Relaxed structures: Fm-3m TiN(100) on Fm-3m Rb2O(100)

5 cells of TiN(100) on 2 of Rb2O(100), with [031] along [001]; the film is strained by +0.2% and +0.2% in the plane and +0.1% along its normal. The learned potential PET-MAD placed the film on the substrate, for up to three pairs of terminations. DFT then relaxed up to 6 Å on each side of the interface, with the rest of the substrate held and the rest of the film rigid, and the same atoms of each slab alone.

The interface (30 N, 12 O, 24 Rb and 30 Ti atoms), relaxed in r2SCAN+rVV10:
96
Lattice="4.7417 4.7417 0 -4.7417 4.7417 0 0 0 48" pbc="T T F"
Rb -2.354 4.761 7.316
Rb 2.387 4.761 7.316
O -2.378 2.385 8.792
O 2.364 2.385 8.792
Rb -0.005 2.374 10.168
Rb -0.005 7.116 10.168
Rb -2.375 4.746 10.622
Rb 2.367 4.746 10.622
O -0.006 4.745 12.159
O 4.735 4.745 12.159
Rb 0 2.371 13.806
Rb -2.371 4.742 13.806
Rb 2.371 4.742 13.806
Rb 0 7.113 13.806
O -2.371 2.371 15.483
O 2.371 2.371 15.483
Rb 0 2.371 17.159
Rb -2.371 4.742 17.159
Rb 2.371 4.742 17.159
Rb 0 7.113 17.159
O 0 0 18.836
O 0 4.742 18.836
Rb 0 2.371 20.512
Rb -2.371 4.742 20.512
Rb 2.371 4.742 20.512
Rb 0 7.113 20.512
O -2.371 7.112 22.149
O 2.368 7.113 22.148
Rb -0.003 2.379 23.695
Rb -0.002 7.105 23.693
Rb -2.38 4.742 24.117
Rb 2.378 4.741 24.117
O 0.003 4.738 25.428
O -0.002 0.009 25.456
Rb 0.025 2.369 26.947
Rb 0.011 7.112 26.943
N 1.495 1.788 30.027
N -1.344 2.73 30.026
N -0.396 5.584 30.039
N 0.546 8.416 30.037
N 2.446 4.629 30.055
Ti -0.401 0.824 30.23
Ti 0.552 3.694 30.233
Ti -2.295 4.631 30.211
Ti 1.505 6.521 30.24
Ti -1.356 7.478 30.244
N -0.399 0.835 32.201
Ti 1.495 1.782 32.227
Ti -1.345 2.734 32.226
N 0.55 3.682 32.202
N -2.295 4.629 32.19
Ti 2.447 4.63 32.237
Ti -0.402 5.577 32.23
N 1.499 6.526 32.205
N -1.348 7.474 32.207
Ti 0.553 8.423 32.229
Ti -0.397 0.836 34.289
N 1.498 1.784 34.34
N -1.347 2.732 34.339
Ti 0.548 3.68 34.289
Ti -2.295 4.629 34.287
N 2.446 4.629 34.343
N -0.398 5.577 34.341
Ti 1.499 6.527 34.291
Ti -1.347 7.473 34.291
N 0.55 8.422 34.341
N -0.397 0.835 36.414
Ti 1.498 1.785 36.444
Ti -1.347 2.733 36.444
N 0.552 3.68 36.414
N -2.293 4.628 36.414
Ti 2.446 4.63 36.444
Ti -0.399 5.578 36.444
N 1.5 6.525 36.414
N -1.345 7.473 36.414
Ti 0.549 8.423 36.444
Ti -0.398 0.835 38.523
N 1.5 1.783 38.543
N -1.345 2.731 38.543
Ti 0.55 3.68 38.523
Ti -2.295 4.628 38.523
N 2.449 4.628 38.543
N -0.396 5.576 38.543
Ti 1.498 6.525 38.523
Ti -1.347 7.473 38.523
N 0.552 8.421 38.543
Ti 1.5 1.783 40.522
Ti -1.345 2.731 40.522
Ti 2.448 4.628 40.522
Ti -0.397 5.576 40.522
Ti 0.552 8.421 40.522
N -0.396 0.836 40.702
N 0.553 3.681 40.702
N -2.293 4.629 40.702
N 1.501 6.526 40.702
N -1.344 7.474 40.702

The strained slab of Fm-3m TiN(100) alone (30 N and 30 Ti atoms), relaxed in r2SCAN+rVV10:
60
Lattice="4.7417 4.7417 0 -4.7417 4.7417 0 0 0 24" pbc="T T F"
N 1.5 1.786 6.682
N -1.345 2.734 6.682
N 2.448 4.631 6.682
N -0.397 5.579 6.682
N 0.551 8.424 6.682
Ti -0.397 0.838 6.854
Ti 0.551 3.683 6.854
Ti -2.294 4.631 6.854
Ti 1.5 6.528 6.854
Ti -1.345 7.476 6.854
N -0.397 0.838 8.825
N 0.551 3.683 8.825
N -2.293 4.631 8.825
N 1.5 6.528 8.825
N -1.345 7.476 8.825
Ti 1.5 1.786 8.86
Ti -1.345 2.734 8.861
Ti 2.448 4.631 8.861
Ti -0.397 5.579 8.861
Ti 0.552 8.425 8.861
Ti -0.396 0.838 10.915
Ti 0.553 3.683 10.915
Ti -2.293 4.631 10.915
Ti 1.501 6.528 10.915
Ti -1.345 7.476 10.915
N 1.5 1.786 10.973
N -1.344 2.734 10.973
N 2.449 4.631 10.973
N -0.396 5.58 10.973
N 0.552 8.424 10.973
N -0.395 0.837 13.044
N 0.553 3.682 13.044
N -2.292 4.63 13.044
N 1.502 6.527 13.044
N -1.343 7.475 13.044
Ti 1.499 1.787 13.074
Ti -1.346 2.735 13.074
Ti 2.448 4.632 13.074
Ti -0.397 5.58 13.074
Ti 0.551 8.425 13.074
Ti -0.397 0.837 15.152
N 1.502 1.785 15.172
N -1.343 2.733 15.172
Ti 0.551 3.682 15.152
Ti -2.294 4.63 15.152
N 2.45 4.63 15.172
N -0.395 5.578 15.172
Ti 1.5 6.527 15.152
Ti -1.345 7.476 15.152
N 0.553 8.423 15.172
Ti 1.501 1.785 17.152
Ti -1.344 2.733 17.152
Ti 2.45 4.63 17.152
Ti -0.395 5.579 17.152
Ti 0.553 8.424 17.152
N -0.394 0.838 17.332
N 0.554 3.683 17.332
N -2.291 4.631 17.332
N 1.502 6.528 17.332
N -1.343 7.477 17.332
